Relaxed surfaces of HgSnAs2 (I-42d)

Miller indices refer to the conventional cell with roughly a = 6.2 Å, c = 12.1 Å. A slab's termination, or an adsorbate's site, needn't be the most stable one. Unless it was free, the lattice is the bulk crystal's, which may come from another functional.

A (100) slab (16 As, 8 Hg and 8 Sn atoms), relaxed in r2SCAN with the first 16 atoms held:
32
Lattice="6.1504 0 0 0 12.0649 0 0 0 28.0985" pbc="T T F"
As 4.613 1.508 11.733
As 1.518 4.524 11.753
As 4.613 7.541 11.773
As 1.558 10.557 11.753
Hg 0 0 13.29
Hg 3.075 3.016 13.29
Sn 0 6.032 13.29
Sn 3.075 9.049 13.29
As 1.538 1.508 14.848
As 4.633 4.524 14.828
As 1.538 7.541 14.808
As 4.593 10.557 14.828
Sn 3.075 0 16.366
Sn 0 3.016 16.366
Hg 3.075 6.032 16.366
Hg 0 9.049 16.366
Hg 6.109 0.146 8.182
As 4.35 4.027 8.528
As 4.269 10.487 8.452
As 1.834 1.833 8.656
Sn 3.08 0.045 10.185
Sn 6.13 3.039 10.17
Hg 5.754 9.537 10.347
Hg 3.588 5.572 10.364
As 4.819 1.309 17.938
As 1.253 4.753 17.909
As 4.657 7.536 17.9
As 1.388 10.786 17.973
Hg 3.043 3.049 18.365
Sn 2.583 8.712 18.915
Sn 5.814 5.989 19.833
As 1.807 7.227 20.785

A (100) slab (16 As, 8 Hg and 8 Sn atoms), relaxed in r2SCAN with the first 16 atoms held:
32
Lattice="6.1504 0 0 0 12.0649 0 0 0 28.0985" pbc="T T F"
As 4.613 1.508 11.733
As 1.518 4.524 11.753
As 4.613 7.541 11.773
As 1.558 10.557 11.753
Hg 0 0 13.29
Hg 3.075 3.016 13.29
Sn 0 6.032 13.29
Sn 3.075 9.049 13.29
As 1.538 1.508 14.848
As 4.633 4.524 14.828
As 1.538 7.541 14.808
As 4.593 10.557 14.828
Sn 3.075 0 16.366
Sn 0 3.016 16.366
Hg 3.075 6.032 16.366
Hg 0 9.049 16.366
Hg 6.104 0.145 8.186
As 4.36 4.031 8.525
As 4.265 10.487 8.451
As 1.831 1.83 8.653
Sn 3.079 0.044 10.185
Sn 6.132 3.038 10.171
Hg 5.751 9.537 10.347
Hg 3.583 5.571 10.361
As 4.821 1.308 17.939
As 1.256 4.752 17.908
As 4.668 7.521 17.905
As 1.397 10.775 17.975
Hg 3.045 3.047 18.371
Sn 2.582 8.686 18.901
Sn 5.802 5.957 19.843
As 1.707 7.326 20.825

A (101) slab (24 As, 12 Hg and 12 Sn atoms), relaxed in r2SCAN with the first 22 atoms held:
48
Lattice="7.4367 0 0 -2.3501 11.1998 0 0 0 30.7185" pbc="T T F"
As -0.04 1.707 11.917
As 2.503 7.307 11.917
Hg 4.893 1.155 12.619
Hg 0 6.755 12.619
As 3.678 3.418 13.304
As -1.215 9.017 13.304
Hg 1.175 2.844 13.989
Hg 3.718 8.444 13.989
As -0.057 5.092 14.692
As 2.487 10.692 14.692
Sn 4.893 4.533 15.359
Sn 0 10.132 15.359
As 1.119 1.159 16.044
As 3.662 6.759 16.044
Sn 6.068 0.621 16.729
Sn 1.175 6.221 16.729
As 4.853 2.862 17.396
As -0.04 8.462 17.396
Hg 2.35 2.31 18.099
Hg 4.893 7.91 18.099
As 1.135 4.573 18.784
As 3.678 10.173 18.784
As 6.268 2.666 7.577
As 1.85 6.608 7.912
Hg 7.159 0.335 8.015
Hg -0.509 7.247 8.775
Hg 4.309 1.621 8.87
As 2.305 4.389 8.975
As 5.183 9.287 9.157
Sn 2.581 8.593 9.673
Sn -0.057 3.451 9.887
As 1.341 10.968 10.523
As 6.064 5.58 10.641
Sn 3.569 5.054 11.242
Sn -1.193 10.634 11.244
Hg 1.24 9.483 19.468
Hg 6.034 4.016 19.608
As 2.433 0.55 20.1
As 4.78 6.297 20.258
Sn 7.375 0.217 20.805
Sn 2.281 5.616 20.86
As 0.837 7.762 21.433
Sn 3.632 2.253 21.687
As 6.761 2.649 21.785
As 1.522 3.637 22.54
Hg 2.784 8.929 22.53
Sn 5.876 7.213 22.619
As 5.074 9.837 22.949

A (103) slab (32 As, 16 Hg and 16 Sn atoms), relaxed in r2SCAN:
64
Lattice="6.1504 0 0 0 22.0456 0 0 0 27.7437" pbc="T T F"
As 2.344 6.443 7.554
As 4.501 0.214 7.813
As 1.48 10.809 7.984
Sn 5.527 19.771 8.262
As 3.966 4.81 8.421
As 1.186 15.382 8.484
Sn 2.941 8.737 8.602
Hg 2.472 13.121 8.752
Hg 0.044 6.101 8.893
Hg 0.059 1.566 9.017
As 1.799 19.716 9.328
Hg 2.921 16.805 9.628
Sn 3.092 21.915 10.019
As 5.003 8.456 10.06
Sn 0.046 10.773 10.213
As 4.64 12.885 10.402
As 1.756 2.025 10.809
Sn 0.06 14.967 10.836
Sn 3.142 4.321 10.894
As 4.769 17.153 11.347
As 1.371 6.18 11.393
Hg 0.233 19.388 11.431
Hg 3.031 8.187 11.95
As 4.65 21.344 12.074
As 1.606 10.416 12.306
Hg 3.291 12.485 12.629
Hg 6.047 1.428 12.74
As 1.63 14.564 12.94
As 4.618 3.647 12.993
Sn 3.119 16.695 13.387
Sn 0.034 5.695 13.579
As 1.546 18.828 13.685
As 4.621 7.779 14.058
Sn 3.109 20.911 14.165
Sn 0.043 9.912 14.357
As 1.543 0.914 14.75
As 4.705 12.043 14.804
Hg 2.971 3.133 15.004
Hg 0.216 14.122 15.115
As 4.681 16.191 15.437
As 1.575 5.262 15.669
Hg 6.106 18.42 15.793
Hg 3.308 7.219 16.312
As 1.694 9.454 16.397
As 4.446 20.427 16.351
Sn 0.066 0.24 16.849
As 4.831 2.536 16.935
Sn 3.135 11.639 16.908
As 1.565 13.722 17.341
Sn 3.121 15.834 17.531
Sn 0.017 4.692 17.725
As 1.928 18.151 17.684
Hg 5.997 9.801 18.116
As 4.874 6.891 18.416
Hg 3.134 2.995 18.727
Hg 3.119 20.506 18.851
Hg 5.547 13.486 18.991
Sn 6.016 17.869 19.142
As 4.262 11.224 19.26
As 0.891 21.797 19.322
Sn 2.452 6.835 19.482
As 4.555 15.798 19.76
As 1.426 4.347 19.931
As 5.419 20.164 20.19

A (211) slab (16 As, 8 Hg and 8 Sn atoms), relaxed in r2SCAN with the first 12 atoms held:
32
Lattice="7.4367 0 0 -0.1932 11.4421 0 0 0 24.6543" pbc="T T F"
Hg 6.068 5.7 10.492
As 3.565 6.521 10.845
Hg 4.893 1.61 11.163
As 2.39 2.442 11.489
Sn 3.525 8.963 11.833
As 1.038 9.773 12.151
Sn 2.35 4.873 12.503
As 7.3 5.673 12.847
Hg 1.175 0.784 13.174
As 6.108 1.605 13.526
Hg 7.243 8.136 13.844
As 4.74 8.968 14.171
As 2.406 4.039 7.37
Sn 5.03 4.388 7.368
As 0.934 0.078 7.962
As 6.961 7.355 8.554
Hg 3.048 10.889 8.678
Hg 1.789 6.188 8.76
Sn 1.182 2.512 9.124
As 6.091 3.197 9.463
Sn -0.074 9.634 9.721
As 4.928 10.556 10.297
Sn 6.036 3.966 14.609
As 3.541 5.057 14.888
Sn 4.791 11.438 15.181
As 2.595 0.955 15.512
Hg 2.85 7.778 15.486
Hg 1.795 3.544 16.061
As 0.57 8.186 16.527
Sn 0.779 10.732 16.512
As 6.889 3.192 17.082
As 6.398 0.766 17.373

A (101) slab (24 As, 12 Hg and 12 Sn atoms), relaxed in r2SCAN with the first 24 atoms held:
48
Lattice="7.4367 0 0 -2.3501 11.1998 0 0 0 31.4034" pbc="T T F"
Hg 4.893 1.155 11.935
Hg 0 6.755 11.935
As 3.678 3.418 12.619
As -1.215 9.017 12.619
Hg 1.175 2.844 13.304
Hg 3.718 8.444 13.304
As -0.057 5.092 14.007
As 2.487 10.692 14.007
Sn 4.893 4.533 14.674
Sn 0 10.132 14.674
As 1.119 1.159 15.359
As 3.662 6.759 15.359
Sn 6.068 0.621 16.044
Sn 1.175 6.221 16.044
As 4.853 2.862 16.711
As -0.04 8.462 16.711
Hg 2.35 2.31 17.414
Hg 4.893 7.91 17.414
As 1.135 4.573 18.099
As 3.678 10.173 18.099
Hg 6.068 3.999 18.784
Hg 1.175 9.599 18.784
As 2.294 0.647 19.487
As 4.837 6.247 19.487
As 1.805 7.014 7.492
Hg -0.543 7.836 8.178
As 2.298 4.726 8.349
As 5.133 9.699 8.424
Sn 2.742 8.837 9.295
Sn 0.24 3.765 9.701
As 1.51 11.197 9.67
As 6.064 5.733 9.829
Sn -0.924 10.624 10.496
Sn 3.663 5.138 10.648
As 0.046 1.651 11.182
As 2.499 7.317 11.391
Sn 7.29 0.074 20.151
Sn 2.386 5.538 20.157
As 0.985 7.74 20.705
As 5.829 2.191 20.765
Sn -1.468 7.369 21.634
Sn 3.459 1.319 21.814
Hg 2.77 8.922 22.013
As 2.15 3.736 22.099
As 5.098 9.794 22.386
Hg -0.59 3.856 22.457
Hg 3.935 4.994 23.347
As -1.241 5.962 23.866
